Relaxed structures from a DFT study of CH adsorbed on Si/Ti-terminated Ti5Si3(0001)

They can include metastable forms and reference structures, such as a clean host or a free molecule. Learned potentials proposed many of the starting structures, and made any amorphous part.

A slab (CHSi36Ti54, net moment 1.7 μB), relaxed in rev-vdW-DF2 with the first 48 atoms held:
92
Lattice="12.894 0 0 -6.447 11.1665 0 0 0 22.5" pbc="T T F"
Si 6.447 0.807 6
Si 2.525 1.458 6
Si 10.369 1.458 6
Ti 0 1.858 6
Ti 4.838 2.793 6
Ti 8.056 2.793 6
Si 0 4.529 6
Si 3.922 5.18 6
Si 8.972 5.18 6
Ti 6.447 5.58 6
Ti -1.609 6.515 6
Ti 1.609 6.515 6
Si 6.447 8.251 6
Si -2.525 8.902 6
Si 2.525 8.902 6
Ti 0 9.303 6
Ti -4.838 10.237 6
Ti 4.838 10.237 6
Ti 4.298 0 7.276
Ti 8.596 0 7.276
Ti -2.149 3.722 7.276
Ti 2.149 3.722 7.276
Ti -4.298 7.444 7.276
Ti 4.298 7.444 7.276
Ti 1.609 0.929 8.552
Ti 11.285 0.929 8.552
Ti 6.447 1.864 8.552
Si 3.922 2.264 8.552
Si 8.972 2.264 8.552
Si 0 2.915 8.552
Ti 4.838 4.651 8.552
Ti 8.056 4.651 8.552
Ti 0 5.586 8.552
Si -2.525 5.987 8.552
Si 2.525 5.987 8.552
Si 6.447 6.637 8.552
Ti -1.609 8.373 8.552
Ti 1.609 8.373 8.552
Ti 6.447 9.308 8.552
Si -3.922 9.709 8.552
Si 3.922 9.709 8.552
Si 0 10.36 8.552
Ti 4.298 0 9.829
Ti 8.596 0 9.829
Ti -2.149 3.722 9.829
Ti 2.149 3.722 9.829
Ti -4.298 7.444 9.829
Ti 4.298 7.444 9.829
Ti 0 1.82 11.029
Ti -4.871 10.257 11.028
Ti 4.871 10.257 11.029
Si 6.447 0.79 11.064
Si 2.557 1.476 11.127
Si 10.337 1.477 11.128
Ti 4.869 2.812 11.081
Ti 8.024 2.812 11.081
Si 0 4.476 11.135
Si 3.907 5.189 11.064
Si 8.987 5.189 11.064
Ti 6.447 5.544 11.081
Ti -1.585 6.529 11.091
Ti 1.586 6.529 11.089
Si 6.447 8.214 11.127
Si -2.571 8.929 11.136
Si 2.571 8.928 11.136
Ti 0 9.275 11.091
Ti 4.369 0.037 12.538
Ti 8.524 0.035 12.538
Ti 2.217 3.764 12.537
Ti 10.678 3.767 12.538
Ti 4.296 7.365 12.537
Ti 8.6 7.364 12.538
Ti 1.535 0.888 13.514
Ti 11.36 0.887 13.514
Ti 6.448 1.84 13.469
Si 0 3.005 13.476
Ti 4.818 4.663 13.468
Ti 8.078 4.663 13.469
Ti 0.001 5.621 13.483
Ti -1.58 8.357 13.484
Ti 1.58 8.356 13.483
Ti 6.446 9.392 13.514
Si -3.844 9.664 13.474
Si 3.845 9.664 13.476
Si 3.959 2.286 13.694
Si 8.937 2.285 13.69
Si -2.48 6.013 13.749
Si 2.482 6.012 13.746
Si 6.447 6.594 13.694
Si 0 10.308 13.748
C -6.445 11.163 14.545
H -6.44 11.156 15.659

A slab (CHSi36Ti54, net moment 2.9 μB), relaxed in rev-vdW-DF2 with the first 48 atoms held:
92
Lattice="12.894 0 0 -6.447 11.1665 0 0 0 22.5" pbc="T T F"
Si 6.447 0.807 6
Si 2.525 1.458 6
Si 10.369 1.458 6
Ti 0 1.858 6
Ti 4.838 2.793 6
Ti 8.056 2.793 6
Si 0 4.529 6
Si 3.922 5.18 6
Si 8.972 5.18 6
Ti 6.447 5.58 6
Ti -1.609 6.515 6
Ti 1.609 6.515 6
Si 6.447 8.251 6
Si -2.525 8.902 6
Si 2.525 8.902 6
Ti 0 9.303 6
Ti -4.838 10.237 6
Ti 4.838 10.237 6
Ti 4.298 0 7.276
Ti 8.596 0 7.276
Ti -2.149 3.722 7.276
Ti 2.149 3.722 7.276
Ti -4.298 7.444 7.276
Ti 4.298 7.444 7.276
Ti 1.609 0.929 8.552
Ti 11.285 0.929 8.552
Ti 6.447 1.864 8.552
Si 3.922 2.264 8.552
Si 8.972 2.264 8.552
Si 0 2.915 8.552
Ti 4.838 4.651 8.552
Ti 8.056 4.651 8.552
Ti 0 5.586 8.552
Si -2.525 5.987 8.552
Si 2.525 5.987 8.552
Si 6.447 6.637 8.552
Ti -1.609 8.373 8.552
Ti 1.609 8.373 8.552
Ti 6.447 9.308 8.552
Si -3.922 9.709 8.552
Si 3.922 9.709 8.552
Si 0 10.36 8.552
Ti 4.298 0 9.829
Ti 8.596 0 9.829
Ti -2.149 3.722 9.829
Ti 2.149 3.722 9.829
Ti -4.298 7.444 9.829
Ti 4.298 7.444 9.829
Ti -4.857 10.258 11.028
Ti 4.857 10.259 11.029
Si 6.447 0.805 11.053
Si 2.566 1.474 11.075
Si 10.328 1.474 11.075
Ti 0 1.802 11.075
Ti 4.861 2.82 11.079
Ti 8.034 2.82 11.079
Si 0 4.491 11.094
Si 3.881 5.199 11.11
Si 9.013 5.199 11.109
Ti 6.447 5.558 11.094
Ti -1.574 6.539 11.079
Ti 1.574 6.539 11.079
Si 6.447 8.234 11.144
Si -2.559 8.925 11.118
Si 2.559 8.925 11.117
Ti 0 9.287 11.088
Ti 4.388 0.024 12.524
Ti 8.507 0.023 12.525
Ti 4.309 7.427 12.543
Ti 8.585 7.427 12.543
Ti -2.1 3.678 12.556
Ti 2.1 3.678 12.557
Ti 1.741 0.899 13.504
Ti 11.153 0.899 13.505
Ti 6.447 1.85 13.46
Ti 4.838 4.698 13.48
Ti 8.056 4.698 13.48
Ti 0 5.547 13.482
Ti -1.579 8.342 13.467
Ti 1.578 8.341 13.466
Ti 6.447 9.66 13.481
Si -3.868 9.696 13.563
Si 3.868 9.696 13.564
Si 3.99 2.319 13.669
Si 8.904 2.319 13.668
Si 0 2.733 13.736
Si -2.495 5.98 13.656
Si 2.495 5.98 13.655
Si 6.447 6.655 13.699
Si 0 10.294 13.754
C 0 0.817 14.556
H 0.001 0.789 15.666
